Relaxed crystal structures

Zr2TlN (P63/mmc), relaxed in r2SCAN:
{"group": "P6_3/mmc", "cell": {"a": 3.32, "c": 14.824}, "sites": [["Zr", "4f", "1/3", "2/3", 0.5827], ["Tl", "2c", "1/3", "2/3", 0.25], ["N", "2a", 0, 0, 0]]}

ZrTaN2 (P63/mmc), relaxed in r2SCAN:
{"group": "P6_3/mmc", "cell": {"a": 3.066, "c": 11.043}, "sites": [["N", "4f", "1/3", "2/3", 0.6312], ["Ta", "2c", "1/3", "2/3", 0.25], ["Zr", "2a", 0, 0, 0]]}

Zr2CdN (P63/mmc), relaxed in r2SCAN:
{"group": "P6_3/mmc", "cell": {"a": 3.31, "c": 14.795}, "sites": [["Zr", "4f", "1/3", "2/3", 0.5817], ["Cd", "2c", "1/3", "2/3", 0.25], ["N", "2a", 0, 0, 0]]}

Zr2SnB (P63/mmc), relaxed in r2SCAN:
{"group": "P6_3/mmc", "cell": {"a": 3.479, "c": 14.826}, "sites": [["Zr", "4f", "1/3", "2/3", 0.5869], ["Sn", "2c", "1/3", "2/3", 0.25], ["B", "2a", 0, 0, 0]]}

Zr2BS (P63/mmc), relaxed in r2SCAN:
{"group": "P6_3/mmc", "cell": {"a": 3.522, "c": 12.319}, "sites": [["Zr", "4f", "1/3", "2/3", 0.6051], ["S", "2c", "1/3", "2/3", 0.25], ["B", "2a", 0, 0, 0]]}

Zr2BBi (P63/mmc), relaxed in PBEsol:
{"group": "P6_3/mmc", "cell": {"a": 3.511, "c": 14.477}, "sites": [["Zr", "4f", "1/3", "2/3", 0.5872], ["Bi", "2c", "1/3", "2/3", 0.25], ["B", "2a", 0, 0, 0]]}

Zr2HgC (P63/mmc), relaxed in PBEsol:
{"group": "P6_3/mmc", "cell": {"a": 3.313, "c": 14.701}, "sites": [["Zr", "4f", "1/3", "2/3", 0.5849], ["Hg", "2c", "1/3", "2/3", 0.25], ["C", "2a", 0, 0, 0]]}

Zr2CS (P63/mmc), relaxed in r2SCAN:
{"group": "P6_3/mmc", "cell": {"a": 3.429, "c": 12.187}, "sites": [["Zr", "4f", "1/3", "2/3", 0.6003], ["S", "2c", "1/3", "2/3", 0.25], ["C", "2a", 0, 0, 0]]}

Zr2CSe (P63/mmc), relaxed in PBEsol:
{"group": "P6_3/mmc", "cell": {"a": 3.438, "c": 12.49}, "sites": [["Zr", "4f", "1/3", "2/3", 0.5964], ["Se", "2c", "1/3", "2/3", 0.25], ["C", "2a", 0, 0, 0]]}

Zr2PN (P63/mmc), relaxed in PBEsol:
{"group": "P6_3/mmc", "cell": {"a": 3.377, "c": 11.957}, "sites": [["Zr", "4f", "1/3", "2/3", 0.6016], ["P", "2c", "1/3", "2/3", 0.25], ["N", "2a", 0, 0, 0]]}

Zr2BCl (P63/mmc), relaxed in PBEsol:
{"group": "P6_3/mmc", "cell": {"a": 3.469, "c": 12.604}, "sites": [["Zr", "4f", "1/3", "2/3", 0.5972], ["Cl", "2c", "1/3", "2/3", 0.25], ["B", "2a", 0, 0, 0]]}

Zr2HgN (P63/mmc), relaxed in r2SCAN:
{"group": "P6_3/mmc", "cell": {"a": 3.324, "c": 14.456}, "sites": [["Zr", "4f", "1/3", "2/3", 0.5835], ["Hg", "2c", "1/3", "2/3", 0.25], ["N", "2a", 0, 0, 0]]}
